Monoclinic Ca2Au3Ga from first principles

The starting structure is a guess, made by putting other elements into another crystal's structure, and relaxing or resizing it with learned potentials.

Structure relaxed by r2SCAN in our DFT code. Relaxed separately: PBEsol (our DFT code).

Computing times, on virtual CPUs of a shared AMD EPYC server
Method | k-points | One run
r2SCAN (our DFT code) | 10×10×7 | 3.2 min on 1 CPU
PBEsol (our DFT code) | 10×10×7 | 2.2 min on 1 CPU
r2SCAN+SOC (our DFT code) | 10×10×7 | 3.5 min on 4 CPUs
HSE06 (our DFT code) | 8×8×6 | 80 s on 8 CPUs
One run is the wall time to compute the 6-atom cell from scratch, at fixed geometry with those k-points, plus any analysis of its bands, orbitals and charges, which differs between methods.

The plasma energy is the unscreened one, from the bands' slopes on the Fermi surface, which was sampled on a fine grid of its own, and not on the k-mesh. It is not the plasmon's energy, which is shifted by transitions between bands. Among metals that have been measured, Drude fits to optical data mostly come within 10% of such values for simple and noble metals. They are up to about 40% lower for transition metals and their compounds, and lower still for strongly correlated ones. The mean over directions is a root mean square. Spin-orbit coupling can matter with Au: in tests on metals with 5d elements, it lowered the plasma energy by 5% typically and 17% at most. The resistivity is only the part that phonons cause in a perfect, ordered crystal, by the Boltzmann equation with harmonic phonons and no thermal expansion. In tests, half of 74 compounds measured 1.1 to 2 times r2SCAN's value, or 1.2 to 2.1 times PBEsol's, in part from their defects. A quarter measured more, carbides often several times as much, and a few about a third less than was computed. Spin-orbit coupling is left out, and can matter with Au: in tests with Ta, W, Re, Ir and Pt, leaving it out put the resistivity 4 to 36% low. The mean over directions is the inverse of the mean conductivity, and is near a polycrystal's value.

data_Ca2Au3Ga
_symmetry_space_group_name_H-M 'Cm'
_symmetry_Int_Tables_number 8
_cell_length_a 10.648
_cell_length_b 4.556
_cell_length_c 7.202
_cell_angle_alpha 90
_cell_angle_beta 131.52
_cell_angle_gamma 90
loop_
_atom_site_label
_atom_site_fract_x
_atom_site_fract_y
_atom_site_fract_z
Ca1 0.0044 0 0.0035
Ca2 0.9084 0 0.3983
Ga1 0.2822 0 0.599
Au1 0.6347 0 0.4276
Au2 0.593 0 0.8079
Au3 0.2966 0 0.9871

At 0 K, r2SCAN finds no imaginary vibration in a supercell of 108 atoms.

Property | Method and value
Formation energy (eV/atom) | r2SCAN gives −0.770, PBEsol gives −0.712
Volume per atom (Å³) | r2SCAN gives 21.80, PBEsol gives 21.20
Resistivity from phonons at 300 K (mean over directions), in μΩ cm | r2SCAN gives 31.3, PBEsol gives 27.3
Drude plasma energy (mean over directions), in eV | r2SCAN gives 4.26, PBEsol gives 4.35

It has no band gap in r2SCAN. It has none in HSE06 either. Local-orbital vdW-DF2 in the program SIESTA disagrees on the volume per atom, giving 24.60 Å³.